Relaxed surfaces of WTe5 (Cmcm)

Miller indices refer to the conventional cell with roughly a = 3.6 Å, b = 13.4 Å, c = 14.1 Å. A slab's termination, or an adsorbate's site, needn't be the most stable one. Unless it was free, the lattice is the bulk crystal's, which may come from another functional.

A (001) slab (10 Te and 2 W atoms), relaxed in r2SCAN+rVV10:
12
Lattice="3.5522 0 0 1.7761 6.4959 0 0 0 28.2046" pbc="T T F"
Te 1.776 2.724 7.364
Te 3.552 5.181 8.412
Te 3.552 1.637 9.993
W 1.776 3.747 9.971
Te 3.552 5.175 11.548
Te 1.776 2.616 12.538
Te 3.553 3.88 15.666
Te 1.777 1.321 16.656
W 3.553 2.749 18.233
Te 1.777 4.859 18.211
Te 1.777 1.314 19.793
Te 3.553 3.771 20.841

A (013) slab (50 Te and 10 W atoms), relaxed in r2SCAN+rVV10 with the first 34 atoms held:
60
Lattice="3.5522 0 0 0 42.3553 0 0 0 30.1741" pbc="T T F"
Te 0 8.549 11.895
Te 0 2.497 12.132
Te 1.776 5.205 12.187
W 1.776 30.84 12.368
Te 0 16.477 12.456
Te 0 24.852 12.633
W 1.776 10.489 12.72
Te 1.776 36.125 12.901
Te 0 38.833 12.957
Te 0 32.78 13.194
Te 0 28.911 13.263
Te 1.776 14.526 14.437
Te 1.776 18.395 14.368
Te 1.776 8.474 14.674
Te 0 11.182 14.73
W 0 36.818 14.911
Te 1.776 22.454 14.999
Te 1.776 30.83 15.176
W 0 16.466 15.263
Te 0 42.102 15.444
Te 1.776 2.455 15.5
Te 1.776 38.758 15.737
Te 1.776 34.889 15.806
Te 0 24.373 16.911
Te 0 20.504 16.98
Te 0 14.451 17.217
Te 1.776 17.16 17.273
W 1.776 0.44 17.454
Te 0 28.432 17.541
Te 0 36.807 17.718
W 1.776 22.444 17.806
Te 1.776 5.724 17.987
Te 0 8.432 18.043
Te 0 2.38 18.28
Te 0 4.489 7.386
Te 0 26.685 7.742
Te 1.776 23.963 7.874
Te 1.776 6.405 9.261
Te 1.776 2.524 9.427
W 0 24.784 9.819
Te 1.776 10.514 9.92
W 0 4.504 10.183
Te 1.776 32.763 10.337
Te 1.776 22.705 10.436
Te 0 30.076 10.391
Te 1.776 26.659 10.734
Te 0 12.419 11.846
Te 0 40.865 18.328
Te 1.776 26.625 19.44
Te 1.776 30.579 19.738
Te 1.776 20.521 19.837
Te 0 23.208 19.783
W 0 6.425 19.991
Te 1.776 0.415 20.254
W 0 28.5 20.355
Te 1.776 8.405 20.747
Te 1.776 4.524 20.913
Te 1.776 29.321 22.3
Te 0 26.599 22.432
Te 0 6.44 22.788
